Relaxed point defects in CsPrSe2 (R-3m)

Each is one defect in a periodic cell, named by the atoms that it adds and removes. Nearby atoms may have rearranged, and its site needn't be the most stable one. Unless it was free, the lattice is the bulk crystal's, which may come from another functional.

One interstitial H atom (Cs12HPr12Se24, charge +1), loosely relaxed in r2SCAN+rVV10:
49
Lattice="-8.7694 2.5315 -8.3494 -2.1923 -8.8602 -8.3494 -10.9617 1.2657 8.3494" pbc="T T T"
Pr -11.003 -3.672 -12.639
H -9.67 -5.489 -11.063
Se -6.626 -6.342 -10.915
Se -8.815 -2.579 -10.918
Se -13.14 -2.537 -10.913
Se -10.902 -6.309 -10.795
Cs -17.53 -5.056 -8.354
Cs -4.414 -5.057 -8.364
Cs -10.957 -1.282 -8.361
Cs -6.593 -1.29 -8.361
Cs -13.193 -5.027 -8.29
Cs -8.698 -5.028 -8.223
Se -8.771 -7.601 -5.768
Se -4.388 -7.594 -5.795
Se -19.766 -3.813 -5.772
Se -15.35 -3.794 -5.771
Se -10.968 -3.793 -5.768
Se -6.566 -3.788 -5.76
Se -13.181 -0.012 -5.815
Se -8.771 0.007 -5.79
Pr -11.058 1.217 -4.307
Pr -6.492 1.185 -4.273
Pr -15.332 -6.327 -4.156
Pr -10.959 -6.325 -4.157
Pr -6.583 -6.327 -4.159
Pr -17.551 -2.54 -4.171
Pr -8.772 -2.528 -4.16
Pr -13.165 -2.544 -4.148
Pr -4.391 -2.527 -4.149
Pr -15.366 1.265 -4.147
Se -15.357 -1.27 -2.552
Se -10.945 -1.195 -2.569
Se -6.577 -1.248 -2.559
Se -13.096 2.516 -2.57
Se -13.157 -5.056 -2.542
Se -8.768 -5.059 -2.548
Se -2.19 -1.265 -2.55
Se -17.538 2.525 -2.541
Cs -10.952 -3.787 -0.008
Cs -6.586 -3.802 0
Cs -13.143 0.012 -0.022
Cs -4.397 0.012 -0.014
Cs -8.754 -0.054 0.064
Se -13.161 -2.483 2.53
Se -15.313 1.243 2.533
Se -8.772 -2.538 2.581
Se -10.962 1.264 2.573
Pr -10.953 -1.253 4.194
Cs -10.962 1.267 8.344

One interstitial H atom (Cs12HPr12Se24, atomic moments summing to 0.5 μB), loosely relaxed in r2SCAN+rVV10:
49
Lattice="-8.7694 2.5315 -8.3494 -2.1923 -8.8602 -8.3494 -10.9617 1.2657 8.3494" pbc="T T T"
Pr -10.978 -3.748 -12.586
Se -11.106 -6.257 -10.89
Se -6.528 -6.294 -10.934
Se -13.154 -2.531 -10.924
Se -8.787 -2.532 -10.931
H -9.491 -7.105 -10.357
Cs -17.559 -5.071 -8.362
Cs -8.765 -5.053 -8.361
Cs -10.973 -1.267 -8.372
Cs -13.219 -5.037 -8.337
Se -8.777 -7.594 -5.805
Se -4.391 -7.604 -5.831
Se -19.75 -3.806 -5.788
Se -15.365 -3.794 -5.814
Se -10.983 -3.801 -5.82
Se -6.583 -3.81 -5.817
Se -13.186 -0.011 -5.831
Se -8.775 -0.002 -5.801
Pr -15.354 -6.327 -4.194
Pr -10.972 -6.328 -4.198
Pr -6.577 -6.339 -4.193
Pr -17.548 -2.527 -4.197
Pr -13.171 -2.543 -4.191
Pr -8.783 -2.546 -4.205
Pr -4.396 -2.535 -4.193
Pr -11.009 1.237 -4.244
Pr -15.36 1.265 -4.194
Pr -6.581 1.258 -4.13
Se -13.155 -5.065 -2.574
Se -8.775 -5.076 -2.579
Se -15.353 -1.262 -2.575
Se -10.974 -1.266 -2.585
Se -6.595 -1.324 -2.591
Se -2.206 -1.262 -2.572
Se -17.552 2.53 -2.578
Se -13.167 2.522 -2.58
Cs -4.436 0.032 -0.05
Cs -15.347 -3.797 -0.022
Cs -10.964 -3.804 -0.022
Cs -6.595 -3.811 -0.025
Cs -17.545 -0.003 -0.011
Cs -13.161 0.008 -0.024
Cs -8.765 -0.007 -0.019
Se -13.165 -2.518 2.516
Se -8.785 -2.525 2.537
Se -10.968 1.264 2.535
Se -15.371 1.275 2.566
Pr -10.974 -1.258 4.157
Cs -10.968 1.259 8.334

One interstitial H atom (Cs23HPr23Se46, charge -1), relaxed in r2SCAN+rVV10:
93
Lattice="-13.154 2.5315 -8.3494 -10.9617 -11.3917 0 -13.154 5.063 8.3494" pbc="T T T"
Cs -13.172 2.533 -8.334
Se -26.315 -7.617 -5.763
Se -21.942 -7.571 -5.775
Se -24.119 -3.791 -5.797
Se -19.711 -3.789 -5.778
Se -17.517 -0.002 -5.772
Se -15.294 -3.815 -5.746
Se -13.126 -0.04 -5.745
Pr -15.376 -6.351 -4.168
Pr -24.128 -6.319 -4.155
Pr -19.737 -6.324 -4.159
Pr -26.306 -2.526 -4.179
Pr -21.914 -2.525 -4.181
Pr -17.473 -2.544 -4.157
Pr -6.627 1.224 -4.155
Pr -19.72 1.261 -4.162
Pr -10.97 1.276 -4.164
Pr -28.496 -6.342 -4.142
Pr -12.95 -2.656 -4.086
Pr -15.309 1.215 -4.143
H -10.972 -3.8 -3.424
Se -28.506 -1.27 -2.565
Se -24.114 -1.258 -2.56
Se -19.708 -1.274 -2.566
Se -21.922 2.539 -2.556
Se -15.386 -8.893 -2.543
Se -19.738 -8.835 -2.537
Se -13.321 -5.16 -2.453
Se -30.699 -5.071 -2.527
Se -17.57 -5.058 -2.538
Se -26.314 -5.041 -2.528
Se -21.937 -5.042 -2.54
Se -15.292 -1.3 -2.53
Se -6.649 -1.295 -2.546
Se -17.536 2.517 -2.528
Se -13.172 2.563 -2.534
Se -10.971 -1.09 -2.441
Cs -10.963 -3.795 -0.075
Cs -21.939 -7.584 0.008
Cs -17.535 -7.584 -0.001
Cs -13.174 -7.646 0.013
Cs -8.767 -7.621 0.02
Cs -32.908 -3.834 0.033
Cs -28.493 -3.78 0.048
Cs -19.768 -3.773 0.021
Cs -15.376 -3.798 0.02
Cs -6.533 -3.783 0.023
Cs -30.678 0.008 0.027
Cs -26.369 -0.032 -0.017
Cs -21.861 -0.03 -0.015
Cs -17.546 -0.007 0.018
Cs -13.196 0.034 0.022
Cs -8.749 0.033 0.019
Cs -4.418 -0.021 -0.004
Cs -28.453 3.779 0.045
Cs -15.364 3.82 0.027
Cs -24.127 3.87 -0.014
Cs -24.126 -3.729 0.054
Cs -19.772 3.773 0.065
Se -24.123 1.265 2.234
Se -24.132 -6.301 2.567
Se -19.748 -6.312 2.564
Se -15.351 -6.346 2.575
Se -30.733 -2.555 2.563
Se -26.298 -2.485 2.609
Se -21.952 -2.47 2.602
Se -17.53 -2.542 2.565
Se -13.152 -2.523 2.554
Se -8.764 -2.521 2.551
Se -19.778 1.263 2.606
Se -15.375 1.284 2.574
Se -10.976 1.284 2.569
Se -6.576 1.277 2.579
Se -21.968 5.013 2.609
Se -17.556 5.07 2.583
Pr -17.551 -5.066 4.191
Pr -26.313 -5.012 4.199
Pr -21.958 -4.994 4.187
Pr -19.725 -1.261 4.184
Pr -15.351 -1.253 4.18
Pr -10.96 -1.258 4.177
Pr -17.601 2.537 4.202
Pr -13.183 2.561 4.186
Pr -8.785 2.551 4.188
Pr -24.124 -1.019 4.262
Pr -22.142 2.405 4.26
Se -19.726 -3.813 5.809
Se -24.131 -3.731 5.801
Se -17.51 0.003 5.814
Se -13.153 0.011 5.788
Se -15.369 3.813 5.809
Se -10.982 3.833 5.785
Se -21.776 -0.087 5.908

One interstitial H atom (Cs12HPr12Se24, charge +1), loosely relaxed in HSE06:
49
Lattice="-8.7694 2.5315 -8.3494 -2.1923 -8.8602 -8.3494 -10.9617 1.2657 8.3494" pbc="T T T"
Pr -11.003 -3.656 -12.639
H -9.671 -5.493 -11.078
Se -6.622 -6.343 -10.95
Se -8.814 -2.573 -10.95
Se -13.143 -2.532 -10.942
Se -10.893 -6.308 -10.786
Cs -17.532 -5.057 -8.357
Cs -4.405 -5.057 -8.368
Cs -10.959 -1.282 -8.369
Cs -6.587 -1.282 -8.364
Cs -13.188 -5.022 -8.264
Cs -8.706 -5.029 -8.189
Se -4.381 -7.597 -5.765
Se -13.188 -0.018 -5.796
Se -8.772 0.012 -5.763
Se -8.768 -7.6 -5.736
Se -19.768 -3.814 -5.739
Se -15.351 -3.794 -5.743
Se -10.967 -3.79 -5.739
Se -6.568 -3.787 -5.734
Pr -11.083 1.202 -4.32
Pr -6.479 1.175 -4.278
Pr -15.325 -6.327 -4.156
Pr -10.957 -6.323 -4.162
Pr -6.582 -6.328 -4.161
Pr -13.167 -2.552 -4.152
Pr -17.551 -2.537 -4.174
Pr -8.773 -2.527 -4.162
Pr -4.389 -2.529 -4.151
Pr -15.373 1.266 -4.151
Se -13.154 -5.057 -2.569
Se -8.766 -5.057 -2.576
Se -15.354 -1.269 -2.584
Se -6.573 -1.253 -2.591
Se -2.189 -1.264 -2.579
Se -10.954 -1.203 -2.602
Se -17.538 2.53 -2.569
Se -13.105 2.512 -2.603
Cs -13.154 -7.592 -0.006
Cs -10.955 -3.788 -0.009
Cs -6.589 -3.804 -0.003
Cs -13.143 0.011 -0.025
Cs -4.397 0.011 -0.02
Cs -8.75 -0.052 0.094
Se -13.158 -2.486 2.555
Se -8.772 -2.537 2.606
Se -15.312 1.245 2.56
Se -10.961 1.265 2.602
Pr -10.951 -1.248 4.194

One interstitial H atom (Cs12HPr12Se24, atomic moments summing to 0.5 μB), loosely relaxed in HSE06:
49
Lattice="-8.7694 2.5315 -8.3494 -2.1923 -8.8602 -8.3494 -10.9617 1.2657 8.3494" pbc="T T T"
Pr -10.961 -3.759 -12.578
Se -13.153 -2.533 -10.974
Se -8.788 -2.522 -10.955
Se -11.085 -6.277 -10.913
Se -6.535 -6.29 -10.948
H -9.52 -7.121 -10.365
Cs -17.57 -5.074 -8.357
Cs -8.764 -5.059 -8.371
Cs -10.967 -1.263 -8.375
Cs -6.587 -1.264 -8.36
Cs -13.209 -5.044 -8.338
Se -8.778 -7.596 -5.787
Se -4.391 -7.603 -5.78
Se -19.748 -3.813 -5.763
Se -15.361 -3.791 -5.787
Se -10.981 -3.806 -5.785
Se -6.585 -3.81 -5.796
Se -13.183 -0.002 -5.796
Se -8.773 0.007 -5.766
Pr -15.363 -6.323 -4.189
Pr -10.968 -6.337 -4.198
Pr -6.593 -6.334 -4.197
Pr -17.552 -2.529 -4.194
Pr -13.169 -2.538 -4.19
Pr -8.778 -2.54 -4.204
Pr -4.412 -2.521 -4.193
Pr -11.005 1.231 -4.235
Pr -15.368 1.27 -4.195
Pr -6.566 1.251 -4.123
Se -13.152 -5.063 -2.609
Se -8.781 -5.069 -2.606
Se -15.354 -1.258 -2.606
Se -10.972 -1.268 -2.61
Se -6.601 -1.324 -2.603
Se -2.201 -1.27 -2.61
Se -17.55 2.53 -2.594
Se -13.163 2.524 -2.617
Cs -4.445 0.034 -0.061
Cs -15.35 -3.794 -0.033
Cs -10.96 -3.803 -0.028
Cs -6.598 -3.805 -0.023
Cs -13.165 0.012 -0.023
Cs -8.766 -0.002 -0.026
Se -13.168 -2.519 2.564
Se -8.782 -2.53 2.557
Se -15.357 1.273 2.576
Se -10.975 1.268 2.562
Pr -10.96 -1.255 4.157
Cs -10.965 1.256 8.334

One interstitial H atom (Cs12HPr12Se24, charge -1), relaxed in HSE06:
49
Lattice="-8.7694 2.5315 -8.3494 -2.1923 -8.8602 -8.3494 -10.9617 1.2657 8.3494" pbc="T T T"
Pr -10.957 -3.785 -12.552
Se -13.153 -2.536 -10.961
Se -8.754 -2.503 -10.958
Se -6.627 -6.36 -10.932
Se -10.946 -6.153 -10.834
Cs -17.555 -5.076 -8.362
Cs -11.009 -1.294 -8.403
Cs -4.401 -5.076 -8.349
Cs -13.164 -5.03 -8.333
Cs -8.736 -4.994 -8.313
Cs -15.32 -1.296 -8.333
Se -8.771 -0.005 -6.102
Se -8.754 -7.588 -5.781
Se -15.386 -3.822 -5.777
Se -4.351 -7.631 -5.737
Se -19.764 -3.857 -5.745
Se -6.59 -3.756 -5.737
Se -10.936 -3.74 -5.742
Se -13.091 -0.009 -5.742
Pr -15.401 -6.343 -4.181
Pr -10.933 -6.275 -4.186
Pr -6.564 -6.325 -4.174
Pr -17.577 -2.576 -4.181
Pr -13.169 -2.543 -4.194
Pr -4.37 -2.539 -4.203
Pr -15.284 1.26 -4.187
Pr -8.763 -2.282 -4.1
Pr -10.74 1.142 -4.1
Pr -6.795 1.137 -4.093
H -8.778 -0.007 -3.446
Se -13.175 -5.078 -2.61
Se -8.755 -5.01 -2.593
Se -15.368 -1.281 -2.61
Se -2.156 -1.271 -2.61
Se -13.099 2.512 -2.594
Se -17.501 2.55 -2.623
Se -11.114 -1.357 -2.485
Se -6.416 -1.344 -2.485
Cs -13.141 -7.548 -0.048
Cs -10.956 -3.861 0.013
Cs -17.489 -0.017 -0.048
Cs -13.203 0.03 0.013
Cs -8.763 0 -0.042
Cs -4.307 -0.008 0.037
Se -13.119 -2.515 2.549
Se -8.741 -2.543 2.567
Se -15.412 1.263 2.605
Se -10.955 1.291 2.568
Pr -10.926 -1.249 4.144

One interstitial Ag atom (AgCs12Pr12Se24, charge +2, atomic moments summing to 0.6 μB), loosely relaxed in r2SCAN+rVV10:
49
Lattice="-8.7694 2.5315 -8.3494 -2.1923 -8.8602 -8.3494 -10.9617 1.2657 8.3494" pbc="T T T"
Cs -10.956 -6.327 -16.689
Pr -10.966 -3.849 -12.478
Se -10.978 -6.338 -10.871
Se -6.61 -6.303 -10.87
Se -13.172 -2.584 -10.862
Se -8.762 -2.572 -10.869
Cs -13.175 -5.096 -8.332
Cs -8.791 -5.076 -8.328
Cs -17.509 -5.045 -8.334
Cs -15.369 -1.279 -8.326
Cs -10.95 -1.269 -8.342
Se -8.793 -7.585 -5.793
Se -4.369 -7.563 -5.806
Se -19.743 -3.803 -5.781
Se -15.349 -3.802 -5.779
Se -10.964 -3.823 -5.793
Se -6.575 -3.795 -5.786
Se -13.139 0.009 -5.815
Se -8.734 -0.003 -5.808
Pr -6.586 -6.346 -4.196
Pr -17.549 -2.537 -4.183
Pr -13.144 -2.514 -4.211
Pr -8.79 -2.529 -4.196
Pr -15.326 1.264 -4.211
Pr -10.936 1.278 -4.229
Pr -10.931 -6.311 -4.133
Pr -6.626 1.288 -4.13
Pr -15.328 -6.164 -4.028
Pr -4.538 -2.62 -4.026
Se -8.761 -5.058 -2.561
Se -15.358 -1.274 -2.609
Se -10.945 -1.261 -2.612
Se -2.2 -1.27 -2.586
Se -13.14 2.543 -2.615
Se -13.111 -5.016 -2.512
Se -6.631 -1.255 -2.514
Se -17.476 2.544 -2.511
Cs -13.154 0 -0.349
Cs -15.348 -3.753 0.015
Cs -10.931 -3.779 0.014
Cs -17.501 -0.024 0.015
Cs -8.807 -0.004 0.012
Cs -4.382 0.011 0.007
Se -13.14 -2.561 2.58
Se -8.775 -2.532 2.569
Se -15.364 1.292 2.582
Se -10.95 1.273 2.591
Ag -13.174 -0.011 2.804
Pr -10.809 -1.331 4.321

One interstitial Ag atom (AgCs23Pr23Se46, charge +1), relaxed in r2SCAN+rVV10:
93
Lattice="-13.154 2.5315 -8.3494 -10.9617 -11.3917 0 -13.154 5.063 8.3494" pbc="T T T"
Se -26.3 -7.588 -5.83
Se -21.9 -7.591 -5.813
Se -24.106 -3.78 -5.811
Se -19.726 -3.798 -5.778
Se -15.347 -3.791 -5.794
Se -17.544 -0.011 -5.815
Se -13.142 -0.007 -5.819
Pr -28.499 -6.325 -4.222
Pr -24.098 -6.319 -4.223
Pr -19.728 -6.324 -4.168
Pr -15.365 -6.284 -4.159
Pr -26.299 -2.515 -4.201
Pr -21.923 -2.536 -4.166
Pr -17.537 -2.524 -4.167
Pr -13.16 -2.522 -4.172
Pr -19.737 1.258 -4.198
Pr -15.345 1.262 -4.223
Pr -10.947 1.263 -4.206
Pr -17.563 -10.106 -4.134
Se -30.665 -5.064 -2.561
Se -21.93 -5.071 -2.555
Se -13.154 -5.051 -2.555
Se -26.303 -5.038 -2.615
Se -28.499 -1.268 -2.552
Se -24.122 -1.272 -2.551
Se -19.732 -1.257 -2.56
Se -10.97 -1.251 -2.563
Se -15.342 -1.238 -2.563
Se -21.915 2.525 -2.562
Se -17.552 2.522 -2.611
Se -13.128 2.525 -2.617
Se -19.736 -8.863 -2.547
Se -15.376 -8.818 -2.511
Se -17.549 -5.051 -2.542
Se -6.625 -1.261 -2.516
Cs -15.339 3.798 -0.367
Cs -21.927 -7.612 0.005
Cs -17.569 -7.567 0.014
Cs -13.152 -7.554 0.013
Cs -8.745 -7.571 0.015
Cs -32.838 -3.799 0.021
Cs -28.48 -3.791 0.004
Cs -24.136 -3.797 0.008
Cs -19.736 -3.796 0.013
Cs -15.349 -3.769 -0.006
Cs -10.97 -3.782 -0.009
Cs -6.601 -3.816 0.023
Cs -30.69 -0.03 0.028
Cs -26.305 -0.016 0.014
Cs -21.931 -0.011 -0.006
Cs -17.55 0.016 0.003
Cs -13.139 0.021 -0.005
Cs -8.795 -0.002 0.008
Cs -4.374 -0.009 -0.011
Cs -28.501 3.808 -0.011
Cs -24.075 3.78 0.02
Cs -19.711 3.773 -0.002
Se -15.354 -6.309 2.542
Se -8.778 -2.541 2.549
Se -6.581 1.265 2.529
Se -24.084 -6.311 2.567
Se -19.749 -6.325 2.571
Se -30.676 -2.545 2.58
Se -26.31 -2.505 2.584
Se -21.94 -2.547 2.564
Se -17.532 -2.518 2.567
Se -13.16 -2.503 2.553
Se -19.757 1.246 2.574
Se -15.348 1.229 2.559
Se -24.117 1.265 2.556
Se -10.939 1.255 2.574
Se -21.885 5.058 2.559
Se -17.573 5.085 2.563
Ag -15.352 3.798 2.79
Pr -17.538 -5.065 4.171
Pr -21.895 -5.048 4.212
Pr -19.754 -1.299 4.176
Pr -15.345 -1.298 4.203
Pr -10.941 -1.295 4.181
Pr -24.105 -1.231 4.188
Pr -21.96 2.534 4.182
Pr -8.727 2.526 4.181
Pr -26.31 -4.899 4.299
Pr -17.683 2.448 4.292
Pr -13.011 2.448 4.292
Se -24.087 -3.758 5.834
Se -19.728 -3.805 5.811
Se -17.561 -0.051 5.828
Se -21.918 0.007 5.795
Se -13.137 -0.045 5.832
Se -15.346 3.794 5.753
Se -10.911 3.802 5.833
Cs -13.158 5.059 8.334

One interstitial Ag atom (AgCs23Pr23Se46, charge -1), relaxed in r2SCAN+rVV10:
93
Lattice="-13.154 2.5315 -8.3494 -10.9617 -11.3917 0 -13.154 5.063 8.3494" pbc="T T T"
Cs -24.083 -8.845 -8.332
Se -26.308 -7.591 -5.811
Se -21.897 -7.588 -5.796
Se -24.102 -3.79 -5.796
Se -19.723 -3.801 -5.783
Se -15.339 -3.79 -5.768
Se -17.547 -0.018 -5.8
Se -13.136 -0.002 -5.805
Pr -28.504 -6.307 -4.201
Pr -24.104 -6.327 -4.199
Pr -19.721 -6.323 -4.154
Pr -26.301 -2.507 -4.183
Pr -21.921 -2.53 -4.164
Pr -17.54 -2.533 -4.155
Pr -13.149 -2.513 -4.159
Pr -19.738 1.257 -4.176
Pr -15.341 1.26 -4.216
Pr -10.939 1.262 -4.181
Pr -15.349 -6.309 -4.137
Pr -6.579 1.271 -4.14
Se -26.301 -5.026 -2.586
Se -28.496 -1.279 -2.553
Se -17.55 2.531 -2.594
Se -13.136 2.519 -2.592
Se -19.734 -8.851 -2.538
Se -15.37 -8.828 -2.497
Se -30.678 -5.069 -2.533
Se -21.936 -5.062 -2.548
Se -17.547 -5.044 -2.513
Se -13.152 -5.037 -2.534
Se -24.109 -1.262 -2.531
Se -19.734 -1.263 -2.542
Se -6.614 -1.261 -2.507
Se -15.352 -1.242 -2.548
Se -10.959 -1.25 -2.536
Se -21.918 2.523 -2.543
Cs -15.34 3.801 -0.333
Cs -21.92 -7.602 0.009
Cs -17.56 -7.587 0.02
Cs -13.149 -7.569 0.018
Cs -8.752 -7.591 0.014
Cs -32.847 -3.801 0.027
Cs -28.492 -3.789 0.013
Cs -24.127 -3.787 0.018
Cs -19.754 -3.796 0.028
Cs -15.344 -3.76 0.016
Cs -10.961 -3.787 0.007
Cs -6.591 -3.808 0.024
Cs -30.673 -0.015 0.026
Cs -26.315 -0.014 0.019
Cs -21.925 -0.003 0.015
Cs -17.556 0.006 0.008
Cs -13.146 0.012 0.006
Cs -8.772 0.015 0.015
Cs -4.409 0.002 0.013
Cs -28.498 3.777 0.015
Cs -24.095 3.787 0.024
Cs -19.731 3.777 0.006
Se -24.038 -6.299 2.539
Se -15.342 -6.311 2.54
Se -15.346 1.198 2.535
Se -17.603 5.09 2.53
Se -19.734 -6.339 2.584
Se -30.675 -2.525 2.595
Se -26.321 -2.534 2.573
Se -21.937 -2.53 2.584
Se -17.552 -2.531 2.574
Se -13.149 -2.51 2.564
Se -8.773 -2.533 2.56
Se -24.122 1.26 2.57
Se -19.735 1.259 2.564
Se -10.953 1.261 2.565
Se -6.579 1.27 2.563
Se -21.912 5.048 2.572
Ag -15.342 3.803 2.808
Pr -21.911 -5.052 4.224
Pr -17.541 -5.066 4.185
Pr -24.123 -1.257 4.195
Pr -19.747 -1.276 4.197
Pr -15.354 -1.279 4.208
Pr -10.954 -1.268 4.193
Pr -21.934 2.522 4.195
Pr -8.758 2.527 4.2
Pr -26.308 -4.96 4.305
Pr -17.632 2.482 4.287
Pr -13.054 2.483 4.294
Se -19.71 -3.792 5.826
Se -21.934 0 5.822
Se -17.55 -0.027 5.843
Se -13.151 -0.033 5.842
Se -10.922 3.809 5.849
Se -24.093 -3.769 5.85
Se -15.344 3.809 5.901

One interstitial Ag atom (AgCs12Pr12Se24, charge +2, atomic moments summing to 0.7 μB), relaxed in HSE06:
49
Lattice="-8.7694 2.5315 -8.3494 -2.1923 -8.8602 -8.3494 -10.9617 1.2657 8.3494" pbc="T T T"
Cs -10.952 -6.323 -16.674
Pr -10.962 -3.854 -12.472
Se -10.977 -6.338 -10.919
Se -6.606 -6.301 -10.895
Se -13.178 -2.584 -10.897
Se -8.761 -2.57 -10.893
Cs -13.174 -5.081 -8.332
Cs -8.786 -5.073 -8.321
Cs -17.513 -5.044 -8.339
Cs -4.394 -5.029 -8.339
Cs -15.362 -1.274 -8.318
Cs -10.949 -1.274 -8.335
Cs -6.55 -1.292 -8.337
Se -8.794 -7.584 -5.764
Se -4.363 -7.561 -5.769
Se -10.964 -3.824 -5.764
Se -13.143 0.006 -5.788
Se -8.729 0.002 -5.77
Se -19.747 -3.805 -5.737
Se -15.351 -3.805 -5.749
Se -6.568 -3.793 -5.748
Pr -6.587 -6.357 -4.2
Pr -17.547 -2.536 -4.178
Pr -13.144 -2.507 -4.215
Pr -8.799 -2.526 -4.202
Pr -15.319 1.262 -4.214
Pr -10.947 1.273 -4.233
Pr -10.921 -6.305 -4.136
Pr -6.625 1.293 -4.124
Pr -15.329 -6.153 -4.018
Pr -4.546 -2.625 -4.01
Se -8.762 -5.059 -2.598
Se -15.353 -1.27 -2.643
Se -10.942 -1.264 -2.645
Se -2.198 -1.27 -2.618
Se -13.142 2.547 -2.645
Se -13.111 -5.016 -2.547
Se -6.635 -1.26 -2.548
Se -17.476 2.546 -2.547
Cs -13.153 0 -0.41
Cs -10.932 -3.783 0.01
Cs -8.796 -0.007 0.017
Cs -4.386 0.015 0.014
Se -13.147 -2.561 2.618
Se -8.779 -2.531 2.601
Se -15.366 1.285 2.617
Se -10.95 1.27 2.627
Ag -13.175 -0.014 2.794
Pr -10.799 -1.338 4.333

One interstitial Ag atom (AgCs12Pr12Se24, charge +1), relaxed in HSE06:
49
Lattice="-8.7694 2.5315 -8.3494 -2.1923 -8.8602 -8.3494 -10.9617 1.2657 8.3494" pbc="T T T"
Cs -10.952 -6.325 -16.686
Pr -10.968 -3.831 -12.484
Se -10.975 -6.334 -10.916
Se -6.603 -6.299 -10.893
Se -13.176 -2.575 -10.892
Se -8.756 -2.568 -10.892
Cs -17.514 -5.053 -8.335
Cs -13.171 -5.084 -8.334
Cs -8.793 -5.076 -8.326
Cs -4.388 -5.025 -8.327
Cs -15.363 -1.278 -8.331
Cs -10.95 -1.27 -8.342
Cs -6.545 -1.287 -8.327
Se -8.79 -7.588 -5.763
Se -4.373 -7.574 -5.773
Se -15.35 -3.792 -5.752
Se -10.966 -3.82 -5.762
Se -6.587 -3.802 -5.75
Se -13.144 0.006 -5.791
Se -8.744 -0.001 -5.776
Se -19.743 -3.803 -5.746
Pr -6.59 -6.346 -4.189
Pr -17.548 -2.535 -4.176
Pr -13.141 -2.513 -4.206
Pr -8.792 -2.533 -4.189
Pr -15.325 1.267 -4.206
Pr -10.941 1.275 -4.225
Pr -10.929 -6.311 -4.127
Pr -6.613 1.277 -4.136
Pr -15.337 -6.168 -4.043
Pr -4.527 -2.618 -4.044
Se -8.762 -5.058 -2.582
Se -15.354 -1.271 -2.628
Se -10.945 -1.26 -2.631
Se -2.193 -1.266 -2.611
Se -13.138 2.542 -2.633
Se -13.123 -5.014 -2.543
Se -6.623 -1.265 -2.545
Se -17.481 2.531 -2.542
Cs -13.149 0.002 -0.386
Cs -10.942 -3.779 0.016
Cs -8.795 -0.006 0.016
Cs -4.383 0.01 0.009
Se -13.146 -2.574 2.609
Se -8.766 -2.538 2.596
Se -15.381 1.294 2.612
Se -10.932 1.278 2.614
Ag -13.165 -0.003 2.802
Pr -10.819 -1.335 4.305

One interstitial B atom (BCs12Pr12Se24, charge +3), relaxed in r2SCAN+rVV10:
49
Lattice="-8.7694 2.5315 -8.3494 -2.1923 -8.8602 -8.3494 -10.9617 1.2657 8.3494" pbc="T T T"
Pr -10.963 -3.85 -12.481
Se -10.945 -6.322 -10.942
Se -6.618 -6.289 -10.875
Se -13.165 -2.624 -10.866
Se -8.759 -2.587 -10.879
Cs -10.943 -1.278 -8.364
Cs -13.187 -5.162 -8.335
Cs -17.477 -5.097 -8.335
Cs -8.803 -5.08 -8.328
Se -13.128 0.016 -5.86
Se -8.843 -7.593 -5.801
Se -4.339 -7.526 -5.835
Se -10.997 -3.865 -5.8
Se -19.754 -3.809 -5.801
Se -15.34 -3.773 -5.812
Se -6.622 -3.826 -5.807
Se -8.687 0.003 -5.827
Pr -10.948 1.275 -4.269
Pr -6.601 -6.385 -4.216
Pr -17.536 -2.531 -4.201
Pr -13.129 -2.476 -4.218
Pr -8.829 -2.529 -4.215
Pr -15.286 1.259 -4.216
Pr -10.898 -6.294 -4.091
Pr -6.618 1.291 -4.132
Pr -15.325 -6.015 -4.014
Pr -4.686 -2.704 -4.012
Se -2.207 -1.273 -2.873
Se -8.779 -5.072 -2.569
Se -15.353 -1.272 -2.626
Se -10.944 -1.233 -2.627
Se -13.116 2.53 -2.626
Se -13.095 -5.001 -2.511
Se -6.665 -1.229 -2.514
Se -17.459 2.549 -2.51
Cs -13.16 -0.001 -0.287
Cs -6.598 -3.811 -0.004
Cs -15.314 -3.688 0.021
Cs -10.961 -3.728 0.015
Cs -17.43 -0.028 0.019
Cs -8.87 0.022 0.014
Cs -4.386 0.021 -0.015
Se -8.744 -2.541 2.538
Se -13.169 -2.035 2.64
Se -14.927 1.011 2.643
Se -11.413 1.008 2.627
B -13.169 -0.006 3.316
Pr -10.682 -1.403 4.331
Cs -10.974 1.255 8.324

One interstitial B atom (BCs12Pr12Se24, charge +1), loosely relaxed in r2SCAN+rVV10:
49
Lattice="-8.7694 2.5315 -8.3494 -2.1923 -8.8602 -8.3494 -10.9617 1.2657 8.3494" pbc="T T T"
Pr -10.939 -3.788 -12.485
Se -6.495 -6.364 -10.974
Se -10.916 -6.304 -10.963
Se -8.758 -2.448 -10.978
Se -13.176 -2.691 -10.829
Cs -17.494 -5.096 -8.353
Cs -13.118 -5.076 -8.358
Cs -8.779 -5.067 -8.4
Cs -10.93 -1.279 -8.36
Cs -15.35 -1.267 -8.299
Se -8.745 -7.615 -5.806
Se -4.332 -7.537 -5.825
Se -6.692 -3.866 -5.831
Se -19.74 -3.801 -5.814
Se -15.331 -3.811 -5.819
Se -10.968 -3.768 -5.809
Se -13.133 0.012 -5.821
Se -8.699 0.015 -5.816
Pr -15.153 -6.356 -4.271
Pr -6.604 -6.401 -4.19
Pr -17.528 -2.528 -4.186
Pr -13.158 -2.522 -4.191
Pr -8.845 -2.525 -4.189
Pr -15.341 1.254 -4.193
Pr -10.946 1.278 -4.239
Pr -10.884 -6.28 -4.147
Pr -6.552 1.279 -4.137
Pr -4.792 -2.769 -3.94
Se -2.401 -1.388 -2.713
Se -15.336 -1.262 -2.566
Se -10.97 -1.225 -2.587
Se -13.129 2.501 -2.59
Se -13.111 -5.052 -2.539
Se -8.711 -5.034 -2.522
Se -6.726 -1.208 -2.483
Se -17.506 2.567 -2.543
Cs -13.033 0.075 -0.07
Cs -15.347 -3.746 -0.015
Cs -10.971 -3.743 -0.002
Cs -17.492 -0.027 -0.014
Cs -8.763 0.038 -0.01
Cs -4.38 0.035 -0.011
Cs -0.04 -0.025 -0.041
Se -8.775 -2.513 2.531
Se -10.7 1.417 2.46
Se -13.34 -2.13 2.697
Se -15.099 0.908 2.7
B -13.535 -0.214 3.557
Pr -10.888 -1.084 4.078
